Relaxed surfaces of Si6Hf3NbAs2 (P-1)

Miller indices refer to the conventional cell with roughly a = 5.1 Å, b = 5.1 Å, c = 15.5 Å, alpha = 85.3°, beta = 85.3°, gamma = 89.8°. A slab's termination, or an adsorbate's site, needn't be the most stable one. Unless it was free, the lattice is the bulk crystal's, which may come from another functional.

A (001) slab (4 As, 6 Hf, 2 Nb and 12 Si atoms), relaxed in r2SCAN:
24
Lattice="5.0855 0 0 -0.001 5.0931 0 0 0 28.5815" pbc="T T F"
As 3.092 0.631 7.589
As 0.549 3.177 7.588
Hf 0.549 0.631 8.441
Nb 3.091 3.177 8.64
Si 1.821 1.906 10.606
Si 4.361 1.905 10.603
Si 1.821 4.449 10.602
Si 4.362 4.45 10.603
Hf 3.091 0.631 12.728
Hf 0.548 3.178 12.728
Si 0.546 0.63 13.519
Si 3.093 3.18 13.502
Si 1.821 1.907 15.062
Si 4.36 4.45 15.079
Hf 4.362 1.905 15.854
Hf 1.819 4.452 15.853
Si 0.546 0.63 17.976
Si 3.092 0.631 17.979
Si 0.546 3.181 17.979
Si 3.09 3.179 17.978
Nb 4.361 4.452 19.942
Hf 1.818 1.905 20.141
As 4.361 1.905 20.993
As 1.817 4.452 20.993

A (001) slab with H added as an adsorbate (4 As, 1 H, 6 Hf, 2 Nb and 12 Si atoms), relaxed in r2SCAN with the first 16 atoms held:
25
Lattice="5.0855 0 0 -0.001 5.0931 0 0 0 28.5815" pbc="T T F"
As 3.092 0.631 6.339
As 0.549 3.177 6.338
Hf 0.549 0.631 7.191
Nb 3.091 3.177 7.39
Si 1.821 1.906 9.356
Si 4.361 1.905 9.353
Si 1.821 4.449 9.352
Si 4.362 4.45 9.353
Hf 3.091 0.631 11.478
Hf 0.548 3.178 11.478
Si 0.546 0.63 12.269
Si 3.093 3.18 12.252
Si 1.821 1.907 13.812
Si 4.36 4.45 13.829
Hf 4.362 1.905 14.604
Hf 1.819 4.452 14.603
Si 0.542 0.63 16.734
Si 3.096 0.632 16.733
Si 0.542 3.181 16.732
Si 3.096 3.18 16.733
Nb 4.361 4.451 18.715
Hf 1.82 1.906 18.859
As 4.361 1.903 19.83
As 1.818 4.454 19.764
H 1.815 4.456 21.272

A (001) slab with OH added as an adsorbate (4 As, 1 H, 6 Hf, 2 Nb, 1 O and 12 Si atoms), relaxed in r2SCAN with the first 16 atoms held:
26
Lattice="5.0855 0 0 -0.001 5.0931 0 0 0 28.5815" pbc="T T F"
As 3.092 0.631 6.339
As 0.549 3.177 6.338
Hf 0.549 0.631 7.191
Nb 3.091 3.177 7.39
Si 1.821 1.906 9.356
Si 4.361 1.905 9.353
Si 1.821 4.449 9.352
Si 4.362 4.45 9.353
Hf 3.091 0.631 11.478
Hf 0.548 3.178 11.478
Si 0.546 0.63 12.269
Si 3.093 3.18 12.252
Si 1.821 1.907 13.812
Si 4.36 4.45 13.829
Hf 4.362 1.905 14.604
Hf 1.819 4.452 14.603
Si 0.544 0.63 16.73
Si 3.095 0.631 16.729
Si 0.545 3.179 16.73
Si 3.095 3.179 16.735
Nb 4.364 4.454 18.718
Hf 1.818 1.901 18.847
As 1.821 4.447 19.712
As 4.361 1.907 19.834
O 1.791 4.553 21.522
H 2.104 3.72 21.897

A (001) slab with OH added as an adsorbate (4 As, 1 H, 6 Hf, 2 Nb, 1 O and 12 Si atoms), relaxed in r2SCAN with the first 16 atoms held:
26
Lattice="5.0855 0 0 -0.001 5.0931 0 0 0 28.5815" pbc="T T F"
As 3.092 0.631 6.339
As 0.549 3.177 6.338
Hf 0.549 0.631 7.191
Nb 3.091 3.177 7.39
Si 1.821 1.906 9.356
Si 4.361 1.905 9.353
Si 1.821 4.449 9.352
Si 4.362 4.45 9.353
Hf 3.091 0.631 11.478
Hf 0.548 3.178 11.478
Si 0.546 0.63 12.269
Si 3.093 3.18 12.252
Si 1.821 1.907 13.812
Si 4.36 4.45 13.829
Hf 4.362 1.905 14.604
Hf 1.819 4.452 14.603
Si 0.544 0.64 16.72
Si 3.096 0.642 16.721
Si 0.552 3.177 16.743
Si 3.088 3.174 16.745
Nb 4.363 4.488 18.693
Hf 1.817 1.817 18.91
As 1.821 4.389 19.634
As 4.363 1.834 19.815
O 1.766 0.52 21.075
H 2.651 0.551 21.473

A (001) slab with OH added as an adsorbate (4 As, 1 H, 6 Hf, 2 Nb, 1 O and 12 Si atoms), relaxed in r2SCAN with the first 16 atoms held:
26
Lattice="5.0855 0 0 -0.001 5.0931 0 0 0 28.5815" pbc="T T F"
As 3.092 0.631 6.339
As 0.549 3.177 6.338
Hf 0.549 0.631 7.191
Nb 3.091 3.177 7.39
Si 1.821 1.906 9.356
Si 4.361 1.905 9.353
Si 1.821 4.449 9.352
Si 4.362 4.45 9.353
Hf 3.091 0.631 11.478
Hf 0.548 3.178 11.478
Si 0.546 0.63 12.269
Si 3.093 3.18 12.252
Si 1.821 1.907 13.812
Si 4.36 4.45 13.829
Hf 4.362 1.905 14.604
Hf 1.819 4.452 14.603
Si 0.554 0.653 16.727
Si 3.092 0.653 16.731
Si 0.543 3.185 16.753
Si 3.1 3.186 16.754
Nb 4.372 4.539 18.684
Hf 1.826 1.879 18.904
As 1.822 4.441 19.674
As 4.375 1.783 19.915
O 4.439 0.048 20.879
H 3.559 5.018 21.284
